Relaxed point defects in CdZnGe2P4 (I-4)

Each is one defect in a periodic cell, named by the atoms that it adds and removes. Nearby atoms may have rearranged, and its site needn't be the most stable one. Unless it was free, the lattice is the bulk crystal's, which may come from another functional.

In in place of one Ge atom (Cd16Ge31InP64Zn16, charge -1), relaxed in r2SCAN:
128
Lattice="0 -11.1888 -10.8167 -11.1888 0 -10.8167 11.1888 0 -10.8167" pbc="T T T"
Zn -0.005 -8.395 -29.738
P -1.313 -9.919 -28.442
P 1.384 -9.967 -25.713
P -1.388 -6.828 -25.711
P -4.293 -9.858 -25.641
Ge -5.588 -8.396 -24.338
In 0 -8.397 -24.334
Ge 5.584 -8.397 -24.337
Ge 0.003 -2.809 -24.333
P -1.58 -9.778 -22.958
P -7.064 -9.682 -23.039
P 4.117 -9.681 -23.037
P -4.119 -7.113 -23.039
P 1.578 -7.015 -22.958
P -1.467 -4.098 -23.031
Cd 5.594 -11.187 -21.651
Ge -8.395 -8.399 -21.62
Ge -2.837 -8.44 -21.6
Ge 2.837 -8.352 -21.601
Ge 8.391 -8.394 -21.623
Cd 0.008 -5.602 -21.621
Ge -2.798 -2.808 -21.626
Ge 2.8 -2.803 -21.623
P -9.691 -9.732 -20.215
P -4.14 -9.73 -20.178
P 1.516 -9.709 -20.226
P 7.097 -9.729 -20.217
P -7.102 -7.059 -20.218
P -1.517 -7.08 -20.227
P 4.135 -7.057 -20.181
P -4.099 -4.139 -20.22
P 1.513 -4.132 -20.21
P -1.503 -1.472 -20.226
Ge 2.796 -11.183 -18.932
Zn -5.615 -8.392 -18.91
Zn -0.002 -8.395 -18.932
Zn 5.608 -8.396 -18.912
Ge -2.798 -5.609 -18.93
Ge 2.809 -5.595 -18.919
Zn -0.005 -2.82 -18.946
Zn 5.591 -2.8 -18.926
Ge -2.789 -0.004 -18.924
Ge 2.797 -0.016 -18.928
P 1.327 -1.34 -17.672
P -6.92 -9.915 -17.64
P -1.334 -9.904 -17.632
P 4.269 -9.903 -17.629
P -9.88 -6.874 -17.627
P -4.272 -6.888 -17.627
P 1.329 -6.888 -17.632
P 6.917 -6.875 -17.642
P -6.927 -4.307 -17.631
P -1.33 -4.314 -17.635
P 4.268 -4.303 -17.622
P -4.266 -1.296 -17.633
Cd -8.396 -8.404 -16.257
Cd 8.393 -8.387 -16.26
Cd -2.8 -8.397 -16.232
Cd 2.798 -8.395 -16.234
Ge -5.6 -5.6 -16.213
Ge 0 -5.6 -16.218
Ge 5.597 -5.595 -16.214
Cd -2.793 -2.802 -16.231
Cd 2.795 -2.798 -16.23
Cd 8.392 -2.807 -16.231
Ge -5.593 -0.004 -16.217
Ge 0.041 -0.046 -16.241
Ge 5.588 -0.009 -16.215
P -4.304 -9.86 -14.814
P 1.296 -9.86 -14.811
P -6.902 -6.932 -14.82
P -1.299 -6.928 -14.809
P 4.299 -6.93 -14.812
P -9.898 -4.271 -14.817
P -4.301 -4.265 -14.813
P 1.289 -4.262 -14.811
P 6.88 -4.255 -14.806
P -6.893 -1.333 -14.812
P -1.297 -1.332 -14.814
P 4.307 -1.349 -14.806
Ge -0.002 -8.395 -13.518
Zn -8.367 -5.577 -13.502
Zn -2.801 -5.595 -13.516
Zn 2.794 -5.597 -13.524
Zn 8.377 -5.577 -13.531
Ge -5.597 -2.8 -13.518
Ge -0.005 -2.793 -13.515
Ge 5.594 -2.803 -13.517
Zn -8.392 -0.002 -13.515
Zn -2.829 -0.022 -13.504
Zn 2.81 -0.029 -13.534
Zn 8.389 -0.004 -13.523
P -1.473 -9.685 -12.225
P -4.128 -7.109 -12.225
P 1.47 -7.107 -12.224
P -7.052 -4.077 -12.222
P -1.474 -4.089 -12.22
P 4.12 -4.093 -12.225
P -9.718 -1.512 -12.22
P -4.14 -1.525 -12.221
P 1.465 -1.503 -12.216
P 7.067 -1.512 -12.222
Cd -5.597 -5.599 -10.827
Cd -0.002 -5.599 -10.828
Cd 5.594 -5.606 -10.834
Ge -2.803 -2.801 -10.804
Ge 2.795 -2.797 -10.813
Cd -5.594 -0.002 -10.825
Cd -0.008 -0.001 -10.803
P -1.504 -7.059 -9.403
P -4.101 -4.132 -9.406
P 1.499 -4.129 -9.41
P -7.094 -1.47 -9.408
P -1.517 -1.469 -9.394
P 4.094 -1.465 -9.407
Ge -2.8 -5.587 -8.113
Ge 2.785 -5.597 -8.107
Zn 0.001 -2.783 -8.129
Zn 5.591 -2.8 -8.112
Ge -2.813 -0.007 -8.102
P -1.328 -4.265 -6.855
P -4.272 -1.301 -6.805
P 1.327 -1.287 -6.818
Ge -0.044 -5.563 -5.423
Cd 2.79 -2.8 -5.413
Ge -0.004 -0.003 -5.4
P -1.295 -1.34 -3.993
Cd -0.001 -0.004 -0.01

In in place of one Ge atom (Cd16Ge31InP64Zn16, charge +1), relaxed in r2SCAN:
128
Lattice="0 -11.1888 -10.8167 -11.1888 0 -10.8167 11.1888 0 -10.8167" pbc="T T T"
P -1.319 -9.909 -28.442
P 1.385 -9.977 -25.704
P -1.385 -6.816 -25.703
P -4.286 -9.857 -25.631
Ge -5.588 -8.394 -24.341
In 0.001 -8.397 -24.35
Ge 5.585 -8.398 -24.341
Ge 0.001 -2.808 -24.337
P -7.061 -9.684 -23.037
P 4.118 -9.685 -23.036
P -4.119 -7.11 -23.036
P -1.466 -4.101 -23.026
P -1.567 -9.786 -22.941
P 1.566 -7.005 -22.942
Cd -5.594 -11.187 -21.636
Ge -8.394 -8.397 -21.631
Ge -2.835 -8.435 -21.606
Ge 2.838 -8.356 -21.608
Ge 8.391 -8.396 -21.635
Cd -5.591 -5.608 -21.644
Cd -0.004 -5.598 -21.604
Cd 5.595 -5.603 -21.637
Ge -2.801 -2.808 -21.63
P -9.69 -9.726 -20.215
P -4.142 -9.726 -20.17
P 1.518 -9.707 -20.209
P 7.098 -9.726 -20.215
P -7.101 -7.063 -20.214
P -1.519 -7.083 -20.209
P 4.14 -7.062 -20.172
P -4.101 -4.136 -20.211
P 1.518 -4.128 -20.205
P -1.5 -1.476 -20.22
Zn -5.617 -8.387 -18.906
Zn -0.001 -8.395 -18.924
Zn 5.612 -8.404 -18.908
Zn 11.184 -8.395 -18.927
Ge -2.803 -5.606 -18.926
Ge 2.811 -5.598 -18.92
Zn -5.595 -2.8 -18.923
Zn -0.008 -2.825 -18.946
Zn 5.593 -2.8 -18.929
Ge -2.791 -0.006 -18.931
Ge 2.796 -0.018 -18.942
P 1.331 -1.343 -17.673
P -6.928 -9.916 -17.64
P -1.335 -9.902 -17.626
P 4.272 -9.901 -17.621
P -9.874 -6.884 -17.626
P -4.272 -6.893 -17.619
P 1.333 -6.891 -17.625
P 6.926 -6.874 -17.641
P -6.93 -4.304 -17.625
P -1.331 -4.31 -17.627
P 4.268 -4.295 -17.621
P -4.261 -1.296 -17.624
Cd -8.391 -8.404 -16.254
Cd 8.39 -8.384 -16.257
Ge 0.039 -0.041 -16.263
Cd -2.799 -8.398 -16.224
Cd 2.8 -8.396 -16.226
Ge -5.6 -5.598 -16.222
Ge 0.002 -5.599 -16.22
Ge 5.599 -5.594 -16.225
Cd -2.793 -2.802 -16.228
Cd 2.796 -2.796 -16.225
Cd 8.391 -2.807 -16.225
Ge -5.589 -0.003 -16.22
Ge 5.588 -0.008 -16.223
P -4.304 -9.866 -14.808
P 1.298 -9.863 -14.808
P -6.904 -6.931 -14.813
P -1.299 -6.927 -14.805
P 4.302 -6.925 -14.809
P -9.902 -4.279 -14.812
P -4.3 -4.268 -14.808
P 1.294 -4.263 -14.806
P 6.881 -4.258 -14.801
P -6.892 -1.33 -14.806
P -1.291 -1.324 -14.811
P 4.309 -1.349 -14.802
Ge -0.001 -8.396 -13.522
Zn -8.372 -5.582 -13.512
Zn -2.801 -5.597 -13.517
Zn 2.796 -5.598 -13.522
Zn 8.373 -5.575 -13.528
Ge -5.595 -2.799 -13.529
Ge -0.003 -2.793 -13.521
Ge 5.594 -2.805 -13.517
Zn -8.391 0.001 -13.516
Zn -2.819 -0.015 -13.515
Zn 2.816 -0.035 -13.532
Zn 8.39 -0.005 -13.52
P -1.468 -9.69 -12.223
P -4.129 -7.106 -12.225
P 1.467 -7.103 -12.222
P -7.046 -4.09 -12.221
P -1.47 -4.093 -12.222
P 4.124 -4.1 -12.218
P -9.721 -1.508 -12.223
P -4.142 -1.51 -12.221
P 1.464 -1.502 -12.21
P 7.064 -1.508 -12.218
Cd 0 -5.597 -10.824
Ge -8.392 -2.807 -10.826
Ge -2.799 -2.795 -10.825
Ge 2.799 -2.798 -10.817
Cd 0.004 -0.006 -10.787
Cd 5.592 0.001 -10.828
P -1.504 -7.063 -9.403
P -4.099 -4.122 -9.41
P 1.5 -4.128 -9.403
P -7.093 -1.479 -9.411
P -1.519 -1.476 -9.388
P 4.099 -1.47 -9.397
Ge -2.797 -5.583 -8.126
Ge 2.789 -5.598 -8.111
Zn 0.007 -2.78 -8.13
Ge -2.813 -0.004 -8.104
Ge 2.803 0.001 -8.113
P -1.332 -4.26 -6.854
P -4.271 -1.305 -6.803
P 1.33 -1.294 -6.812
Ge -0.039 -5.564 -5.447
Cd 2.791 -2.8 -5.408
Ge -0.003 -0.004 -5.404
P -1.298 -1.34 -3.989
Cd -0.001 -0.006 -0.005

In in place of one Ge atom (Cd16Ge31InP64Zn16, atomic moments summing to 0.6 μB), relaxed in r2SCAN:
128
Lattice="0 -11.1888 -10.8167 -11.1888 0 -10.8167 11.1888 0 -10.8167" pbc="T T T"
P -1.316 -9.913 -28.441
P 1.385 -9.971 -25.708
P -1.388 -6.82 -25.708
P -4.291 -9.856 -25.635
Ge -5.589 -8.394 -24.338
In -0.001 -8.396 -24.343
Ge 5.584 -8.397 -24.337
Ge 0.002 -2.808 -24.334
P -7.063 -9.683 -23.039
P 4.115 -9.68 -23.037
P -4.118 -7.111 -23.037
P -1.467 -4.099 -23.028
P -1.575 -9.781 -22.948
P 1.573 -7.01 -22.949
Cd 5.591 -11.185 -21.648
Ge -8.395 -8.398 -21.625
Ge -2.837 -8.437 -21.602
Ge 2.837 -8.354 -21.601
Ge 8.391 -8.393 -21.627
Cd 0 -5.599 -21.611
Ge -2.8 -2.807 -21.627
Ge 2.797 -2.804 -21.633
P -9.692 -9.729 -20.216
P -4.142 -9.729 -20.173
P 1.516 -9.708 -20.215
P 7.097 -9.726 -20.216
P -7.101 -7.061 -20.216
P -1.519 -7.08 -20.216
P 4.138 -7.056 -20.177
P -4.101 -4.136 -20.214
P 1.515 -4.129 -20.207
P -1.503 -1.472 -20.222
Ge 2.801 -11.184 -18.93
Zn -5.616 -8.389 -18.908
Zn -0.002 -8.394 -18.927
Zn 5.608 -8.4 -18.91
Zn 11.183 -8.394 -18.925
Ge -2.803 -5.606 -18.927
Ge 2.808 -5.596 -18.919
Zn -5.597 -2.799 -18.924
Zn -0.008 -2.82 -18.945
Zn 5.591 -2.799 -18.928
Ge -2.791 -0.003 -18.927
Ge 2.795 -0.016 -18.935
P 1.327 -1.34 -17.671
P -6.923 -9.916 -17.64
P -1.334 -9.902 -17.628
P 4.271 -9.901 -17.623
P -9.877 -6.879 -17.626
P -4.273 -6.89 -17.623
P 1.33 -6.888 -17.627
P 6.919 -6.873 -17.642
P -6.929 -4.304 -17.628
P -1.331 -4.312 -17.631
P 4.267 -4.298 -17.622
P -4.264 -1.295 -17.628
Cd -8.392 -8.404 -16.256
Cd 8.389 -8.384 -16.259
Ge 0.038 -0.043 -16.25
Cd -2.8 -8.396 -16.227
Cd 2.798 -8.394 -16.229
Ge -5.601 -5.599 -16.218
Ge 0 -5.598 -16.218
Ge 5.596 -5.594 -16.22
Cd -2.795 -2.802 -16.23
Cd 2.794 -2.797 -16.228
Cd 8.391 -2.805 -16.227
Ge -5.591 -0.003 -16.218
Ge 5.588 -0.008 -16.218
P -4.304 -9.861 -14.81
P 1.296 -9.861 -14.81
P -6.903 -6.931 -14.815
P -1.299 -6.927 -14.807
P 4.3 -6.927 -14.811
P -9.9 -4.273 -14.815
P -4.302 -4.267 -14.811
P 1.291 -4.261 -14.807
P 6.879 -4.255 -14.804
P -6.893 -1.331 -14.809
P -1.297 -1.328 -14.813
P 4.308 -1.349 -14.804
Ge -0.001 -8.395 -13.52
Zn -8.37 -5.578 -13.508
Zn -2.803 -5.596 -13.517
Zn 2.794 -5.597 -13.523
Zn 8.374 -5.575 -13.53
Ge -5.596 -2.799 -13.524
Ge -0.005 -2.792 -13.517
Ge 5.594 -2.803 -13.516
Zn -8.392 0 -13.516
Zn -2.825 -0.017 -13.51
Zn 2.813 -0.032 -13.533
Zn 8.389 -0.004 -13.521
P -1.472 -9.685 -12.224
P -4.128 -7.107 -12.224
P 1.469 -7.105 -12.222
P -7.049 -4.082 -12.221
P -1.472 -4.091 -12.222
P 4.121 -4.096 -12.221
P -9.72 -1.508 -12.222
P -4.142 -1.516 -12.22
P 1.464 -1.502 -12.211
P 7.064 -1.508 -12.219
Cd -5.595 -5.599 -10.824
Cd -0.001 -5.597 -10.826
Cd 5.596 -5.606 -10.831
Ge -2.802 -2.798 -10.816
Ge 2.797 -2.797 -10.813
Cd -5.595 0 -10.821
Cd -0.003 -0.003 -10.793
P -1.504 -7.058 -9.403
P -4.1 -4.126 -9.408
P 1.499 -4.128 -9.405
P -7.095 -1.474 -9.409
P -1.52 -1.473 -9.39
P 4.097 -1.467 -9.401
Ge -2.8 -5.584 -8.119
Ge 2.787 -5.598 -8.109
Zn 0.004 -2.781 -8.129
Ge -2.813 -0.005 -8.101
P -1.332 -4.26 -6.855
P -4.273 -1.302 -6.805
P 1.329 -1.289 -6.815
Ge -0.042 -5.562 -5.438
Cd 2.79 -2.799 -5.411
Ge -0.004 -0.004 -5.402
P -1.296 -1.339 -3.99
Cd -0.002 -0.004 -0.008

C in place of one P atom (CCd6Ge12P23Zn6, charge +1), loosely relaxed in r2SCAN:
48
Lattice="2.7972 -8.3916 -5.4084 2.7972 8.3916 -5.4084 8.3916 -2.7972 5.4084" pbc="T T T"
Ge 8.373 0.008 -8.097
Zn 5.271 -2.451 -7.74
P 4.154 1.369 -6.93
P 4.307 -4.333 -6.801
P 6.87 -1.089 -6.675
Cd 8.347 -2.769 -5.499
Ge 5.646 -5.589 -5.369
Cd 2.885 -2.727 -5.376
Ge 5.519 0.381 -5.337
Cd 8.172 2.661 -5.243
C 6.12 2.073 -4.423
P 4.888 3.483 -4.447
P 9.906 -1.36 -4.08
P 4.314 -6.913 -3.997
P 6.967 -4.244 -4.015
P 12.455 -4.225 -4.017
P 4.39 -1.194 -3.994
Ge 5.685 -2.736 -2.781
Zn 2.815 -5.546 -2.741
Ge 11.146 -2.804 -2.738
Zn 8.423 5.567 -2.688
Zn 8.35 -5.599 -2.629
Zn 2.803 -0.054 -2.643
Zn 8.736 -0.222 -2.453
Ge 5.748 2.564 -2.519
P 4.273 -4.068 -1.528
P 9.723 -9.691 -1.388
P 9.727 -4.098 -1.39
P 1.487 -1.578 -1.353
P 7.083 -1.471 -1.378
P 9.711 1.569 -1.394
P 7.075 4.073 -1.384
P 6.988 -7.074 -1.328
P 4.132 1.421 -1.319
Ge 2.919 -2.919 -0.076
Ge 8.411 -8.356 -0.009
Ge 8.375 -2.833 0.025
Cd 0.045 0 0.001
Cd 11.047 -0.037 0.009
Cd 5.566 -0.084 0.124
Ge 8.34 2.783 0.06
P 9.715 -7.012 1.387
P 7.05 -4.184 1.401
P 4.031 -1.56 1.49
P 9.665 -1.524 1.479
P 7.069 1.445 1.476
Ge 8.414 -5.583 2.695
Ge 8.39 -0.014 2.733

C in place of one P atom (CCd6Ge12P23Zn6, atomic moments summing to 0.5 μB), loosely relaxed in r2SCAN:
48
Lattice="2.7972 -8.3916 -5.4084 2.7972 8.3916 -5.4084 8.3916 -2.7972 5.4084" pbc="T T T"
Zn 5.587 -2.832 -8.16
P 6.964 -1.299 -6.911
P 4.236 1.351 -6.92
P 4.274 -4.229 -6.742
Ge 5.741 0.173 -5.628
Cd 8.417 -2.839 -5.483
Ge 5.627 -5.541 -5.377
Ge 5.572 5.533 -5.399
Cd 2.995 -2.59 -5.205
P 4.312 -6.911 -4.029
P 12.463 -4.268 -4.043
P 6.938 -4.24 -3.963
P 9.825 -1.288 -4.034
P 4.291 4.159 -4.025
P 4.878 -0.651 -3.665
C 6.207 0.762 -3.742
Zn 8.049 0.075 -2.908
Ge 5.617 -8.408 -2.787
Zn 2.774 -5.566 -2.788
Ge 11.146 -2.784 -2.756
Ge 5.58 2.515 -2.838
Zn 8.45 -5.587 -2.675
Ge 5.593 -2.772 -2.73
Ge 11.158 2.735 -2.709
Zn 8.356 5.555 -2.683
Zn 2.762 0.013 -2.643
P 9.596 1.431 -1.525
P 7.001 3.967 -1.514
P 9.717 -9.696 -1.413
P 7.071 -7.138 -1.439
P 4.095 -4.118 -1.422
P 1.463 -1.566 -1.422
P 7.09 -1.564 -1.389
P 9.802 -4.096 -1.344
P 4.093 1.494 -1.335
Cd 5.732 -5.505 -0.132
Cd 11.112 -0.004 -0.066
Ge 8.368 2.778 -0.055
Ge 8.401 -8.402 -0.008
Ge 8.433 -2.793 0.033
Cd 0.02 -0.011 -0.019
Cd 5.623 -0.038 0.007
P 9.705 -6.999 1.347
P 7.107 -4.129 1.443
P 4.104 -1.511 1.381
P 7.102 1.459 1.411
P 9.707 -1.456 1.46
Ge 8.403 0.036 2.75

C in place of one P atom (CCd16Ge32P63Zn16, charge -1), relaxed in r2SCAN:
128
Lattice="0 -11.1888 -10.8167 -11.1888 0 -10.8167 11.1888 0 -10.8167" pbc="T T T"
Ge -2.76 -11.177 -29.706
Ge 2.8 -11.18 -29.706
Zn 0.004 -8.388 -29.718
P -1.281 -9.895 -28.394
Ge 5.576 -11.186 -27.038
Ge 0 -5.625 -27.041
Cd 2.597 -8.591 -26.856
Ge 0.131 -11.02 -26.844
P -4.29 -9.861 -25.632
C 1.172 -9.861 -25.632
P -1.232 -6.987 -25.62
Zn 2.548 -10.958 -24.541
Ge 0.144 -8.599 -24.511
Zn -2.765 -5.626 -24.359
Ge -5.586 -8.397 -24.337
Ge 5.578 -8.395 -24.341
Zn 2.795 -5.634 -24.349
P -1.44 -9.701 -23.093
P 4.082 -9.705 -23.096
P 1.464 -7.187 -23.115
P -7.062 -9.686 -23.043
P -4.114 -7.106 -23.047
P -1.462 -4.094 -23.047
Cd 5.574 -11.172 -21.676
Ge -2.761 -8.409 -21.662
Ge 2.805 -8.396 -21.657
Cd 0.035 -5.64 -21.703
Cd -11.179 -11.185 -21.635
Ge -8.389 -8.398 -21.624
Ge 8.396 -8.393 -21.622
Ge -2.785 -2.795 -21.629
Ge 2.794 -2.798 -21.622
P -9.683 -9.722 -20.21
P -4.082 -9.721 -20.232
P 1.502 -9.73 -20.242
P 7.106 -9.738 -20.221
P -7.088 -7.057 -20.23
P -1.49 -7.057 -20.241
P 4.089 -7.065 -20.228
P -4.084 -4.129 -20.227
P 1.481 -4.131 -20.223
P -1.493 -1.46 -20.211
Ge 2.796 -11.187 -18.938
Zn -5.603 -8.399 -18.919
Zn 0.006 -8.394 -18.945
Zn 5.599 -8.396 -18.935
Ge -8.392 -5.613 -18.917
Ge -2.783 -5.592 -18.935
Ge 2.795 -5.593 -18.932
Ge 8.393 -5.599 -18.925
Zn 0.025 -2.751 -18.882
Zn 5.591 -2.798 -18.931
P -6.956 -9.857 -17.586
P -1.323 -9.898 -17.643
P 4.269 -9.903 -17.637
P -9.829 -6.918 -17.594
P -4.259 -6.885 -17.646
P 1.327 -6.887 -17.635
P 6.916 -6.885 -17.632
P -6.917 -4.308 -17.643
P -1.317 -4.299 -17.63
P 4.255 -4.296 -17.627
P -4.26 -1.293 -17.633
P 1.316 -1.209 -17.554
Cd -2.798 -8.396 -16.242
Cd 2.801 -8.393 -16.241
Cd 8.406 -8.38 -16.237
Ge -5.611 -5.621 -16.229
Ge 0.008 -5.591 -16.216
Ge 5.593 -5.589 -16.219
Cd -2.771 -2.776 -16.221
Cd 2.8 -2.767 -16.231
Ge -5.588 -0.003 -16.22
P -4.302 -9.855 -14.82
P 1.295 -9.857 -14.816
P -6.923 -6.979 -14.85
P -1.293 -6.932 -14.819
P 4.3 -6.93 -14.813
P -9.893 -4.274 -14.821
P -4.309 -4.272 -14.827
P 1.295 -4.253 -14.812
P 6.886 -4.257 -14.807
P -6.891 -1.339 -14.819
P -1.255 -1.303 -14.817
P 4.251 -1.269 -14.792
Zn -2.799 -11.187 -13.526
Ge 0.001 -8.391 -13.515
Zn -2.804 -5.6 -13.527
Zn 2.798 -5.587 -13.524
Ge -11.182 -2.805 -13.525
Ge -5.604 -2.814 -13.519
Ge -0.007 -2.783 -13.512
Ge 5.57 -2.765 -13.529
Zn -2.79 -0.021 -13.517
P 1.484 -1.48 -12.276
P -1.467 -9.686 -12.223
P -4.128 -7.11 -12.226
P 1.476 -7.101 -12.226
P -7.082 -4.102 -12.23
P -1.476 -4.095 -12.231
P 4.129 -4.081 -12.226
P -9.719 -1.507 -12.225
P -4.135 -1.522 -12.228
P 7.068 -1.503 -12.225
Cd -0.002 -0.016 -10.854
Cd -5.598 -5.6 -10.834
Cd 0.001 -5.593 -10.83
Cd 5.604 -5.593 -10.837
Ge -2.8 -2.807 -10.814
Ge 2.789 -2.778 -10.835
Cd -5.59 -0.005 -10.825
P -1.493 -7.06 -9.401
P -4.097 -4.138 -9.406
P 1.505 -4.131 -9.408
P -7.102 -1.458 -9.396
P -1.5 -1.471 -9.411
P 4.094 -1.462 -9.415
Zn -0.002 -2.804 -8.113
Zn 5.598 -2.795 -8.12
Ge -2.797 -0.004 -8.117
P -1.324 -4.313 -6.813
P -4.275 -1.285 -6.819
P 1.329 -1.293 -6.821
Cd -2.803 -2.801 -5.426
Cd 2.794 -2.81 -5.424
Ge 0 -0.002 -5.408
P -1.294 -1.336 -4.001
Zn 2.798 -0.003 -2.706

Co in place of one Ge atom (Cd6CoGe11P24Zn6, charge -1, atomic moments summing to 1.7 μB), relaxed in r2SCAN:
48
Lattice="2.7972 -8.3916 -5.4084 2.7972 8.3916 -5.4084 8.3916 -2.7972 5.4084" pbc="T T T"
Cd 5.593 0.007 -10.801
Zn 5.62 -2.786 -8.125
Ge 8.36 -0.025 -8.113
Zn 5.562 2.786 -8.119
P 4.271 -4.271 -6.815
P 6.793 -1.19 -6.823
P 4.395 1.185 -6.82
Ge 5.599 -5.588 -5.421
Cd 8.302 -2.724 -5.435
Co 5.588 -0.004 -5.406
Cd 2.881 2.721 -5.433
Ge 5.589 5.566 -5.415
Cd 2.834 -2.755 -5.35
Cd 8.364 2.747 -5.34
P 4.307 -6.906 -3.999
P 12.469 -4.274 -4.006
P 6.866 -4.238 -3.992
P 4.384 -1.287 -4.029
P 9.877 -1.324 -4.011
P 6.813 1.265 -4.036
P 4.315 4.235 -3.989
Zn 8.377 -5.58 -2.707
Ge 5.538 -2.787 -2.692
Ge 11.214 -2.772 -2.705
Zn 2.841 -0.049 -2.718
Zn 8.367 0.028 -2.721
Ge 5.648 2.768 -2.71
Ge 11.19 2.787 -2.685
Zn 8.381 5.592 -2.708
P 9.728 -9.686 -1.425
P 7.042 -7.09 -1.417
P 4.125 -4.138 -1.389
P 9.74 -4.096 -1.417
P 1.467 -1.499 -1.396
P 7.066 -1.518 -1.417
P 4.131 1.512 -1.419
P 9.735 1.469 -1.39
P 7.041 4.126 -1.383
Ge 8.379 -8.395 -0.02
Ge 8.399 -2.805 -0.01
Cd 5.598 -0.004 -0.012
Ge 8.384 2.795 -0.007
P 9.668 -7.053 1.397
P 7.107 -4.135 1.416
P 4.085 -1.472 1.398
P 9.707 -1.485 1.41
P 7.099 1.465 1.418
Ge 8.421 0.004 2.702

Co in place of one Ge atom (Cd6CoGe11P24Zn6, charge +1), loosely relaxed in r2SCAN:
48
Lattice="2.7972 -8.3916 -5.4084 2.7972 8.3916 -5.4084 8.3916 -2.7972 5.4084" pbc="T T T"
Zn 5.587 -2.794 -8.089
Ge 8.366 -0.011 -8.072
Zn 5.607 2.8 -8.082
P 4.269 -4.283 -6.779
P 6.821 -1.215 -6.734
P 4.39 1.198 -6.743
Cd 2.807 -8.389 -5.402
Ge 5.588 -5.593 -5.379
Cd 8.374 -2.789 -5.413
Cd 2.821 -2.741 -5.367
Co 5.58 -0.02 -5.426
Cd 8.364 2.749 -5.399
Cd 2.822 2.781 -5.423
Ge 5.588 5.608 -5.396
P 4.434 -1.179 -4.055
P 6.731 1.188 -4.103
P 4.29 -6.931 -3.972
P 12.493 -4.269 -4.001
P 6.892 -4.249 -3.979
P 9.914 -1.332 -4.006
P 4.291 4.264 -3.995
Zn 8.395 -5.587 -2.686
Ge 5.612 -2.767 -2.693
Ge 11.218 -2.802 -2.674
Zn 2.784 0.005 -2.7
Zn 8.387 -0.008 -2.74
Ge 5.567 2.762 -2.711
Ge 11.182 2.793 -2.705
Zn 8.381 5.592 -2.697
P 9.731 -9.693 -1.412
P 7.063 -7.104 -1.394
P 4.125 -4.072 -1.396
P 9.724 -4.076 -1.388
P 1.471 -1.504 -1.42
P 7.066 -1.474 -1.4
P 4.11 1.487 -1.392
P 9.705 1.488 -1.432
P 7.045 4.073 -1.429
Ge 8.418 -8.391 0.002
Ge 8.383 -2.789 0.012
Cd 5.582 -0.003 0.029
Ge 8.378 2.793 0.015
P 9.715 -7.056 1.436
P 7.074 -4.138 1.406
P 4.075 -1.465 1.441
P 9.692 -1.46 1.413
P 7.088 1.468 1.427
Ge 8.397 0.018 2.722

Co in place of one Ge atom (Cd6CoGe11P24Zn6, charge -3, atomic moments summing to 1.8 μB), loosely relaxed in r2SCAN:
48
Lattice="2.7972 -8.3916 -5.4084 2.7972 8.3916 -5.4084 8.3916 -2.7972 5.4084" pbc="T T T"
Cd 5.597 -0.006 -10.798
Zn 5.699 -2.851 -8.193
Ge 8.401 -0.034 -8.11
Zn 5.567 2.801 -8.05
P 4.298 -4.277 -6.819
P 6.95 -1.329 -6.816
P 4.272 1.276 -6.751
Cd 8.465 -2.876 -5.475
Ge 5.575 -5.705 -5.45
Cd 2.805 -2.793 -5.415
Ge 5.698 0.014 -5.356
Ge 5.504 5.568 -5.363
Cd 8.314 2.731 -5.343
Cd 2.86 2.88 -5.348
P 6.857 -4.289 -4.059
P 12.515 -4.287 -3.962
P 4.307 -1.327 -4.004
P 9.898 -1.341 -3.999
P 4.267 -6.927 -3.936
P 6.773 1.414 -3.888
P 4.43 4.162 -3.904
Zn 8.391 -5.591 -2.765
Zn 8.325 0.036 -2.798
Ge 5.587 -2.823 -2.724
Ge 11.232 -2.786 -2.702
Zn 2.771 0.001 -2.697
Ge 11.155 2.784 -2.684
Zn 8.404 5.598 -2.662
Co 5.597 2.789 -2.547
P 4.083 1.523 -1.517
P 7.104 4.053 -1.505
P 9.758 -9.663 -1.421
P 7.065 -7.077 -1.418
P 4.113 -4.069 -1.379
P 9.718 -4.088 -1.44
P 1.442 -1.497 -1.436
P 7.048 -1.499 -1.432
P 9.696 1.463 -1.415
Cd 5.527 0.062 -0.077
Ge 8.388 -8.398 -0.018
Ge 8.374 -2.794 -0.028
Ge 8.409 2.87 -0.049
P 9.67 -7.06 1.413
P 7.094 -4.133 1.398
P 4.104 -1.468 1.392
P 9.67 -1.449 1.381
P 7.122 1.479 1.359
Ge 8.417 0.042 2.692

Co in place of one Ge atom (Cd6CoGe11P24Zn6, charge -2, atomic moments summing to 2.5 μB), relaxed in r2SCAN:
48
Lattice="2.7972 -8.3916 -5.4084 2.7972 8.3916 -5.4084 8.3916 -2.7972 5.4084" pbc="T T T"
Cd 5.598 -0.002 -10.807
Zn 5.63 -2.83 -8.171
Ge 8.395 -0.026 -8.111
Zn 5.576 2.799 -8.081
P 4.282 -4.298 -6.811
P 6.943 -1.341 -6.83
P 4.275 1.277 -6.77
Ge 5.596 -5.678 -5.438
Cd 8.45 -2.859 -5.447
Cd 2.808 -2.795 -5.405
Ge 5.684 -0.006 -5.394
Cd 8.341 2.756 -5.36
Cd 2.84 2.852 -5.366
Ge 5.524 5.588 -5.399
P 4.279 -6.926 -3.958
P 6.864 -4.277 -4.032
P 12.495 -4.271 -3.979
P 4.319 -1.324 -4.008
P 9.902 -1.341 -3.996
P 6.837 1.34 -3.938
P 4.37 4.239 -3.95
Zn 8.373 0.015 -2.755
Zn 8.379 -5.59 -2.731
Ge 5.595 -2.81 -2.709
Ge 11.216 -2.791 -2.696
Zn 2.83 0.032 -2.686
Co 5.594 2.789 -2.715
Ge 11.174 2.794 -2.689
Zn 8.351 5.563 -2.659
P 4.146 1.558 -1.478
P 7.042 4.016 -1.475
P 9.728 -9.688 -1.425
P 7.059 -7.089 -1.409
P 4.116 -4.077 -1.389
P 9.718 -4.087 -1.418
P 1.465 -1.475 -1.444
P 7.057 -1.497 -1.408
P 9.708 1.488 -1.409
Ge 8.39 -8.401 -0.013
Ge 8.381 -2.796 -0.003
Cd 5.547 0.048 -0.04
Ge 8.388 2.851 -0.031
P 9.674 -7.061 1.413
P 7.09 -4.129 1.415
P 4.091 -1.473 1.393
P 9.685 -1.456 1.4
P 7.111 1.48 1.391
Ge 8.403 0.018 2.7
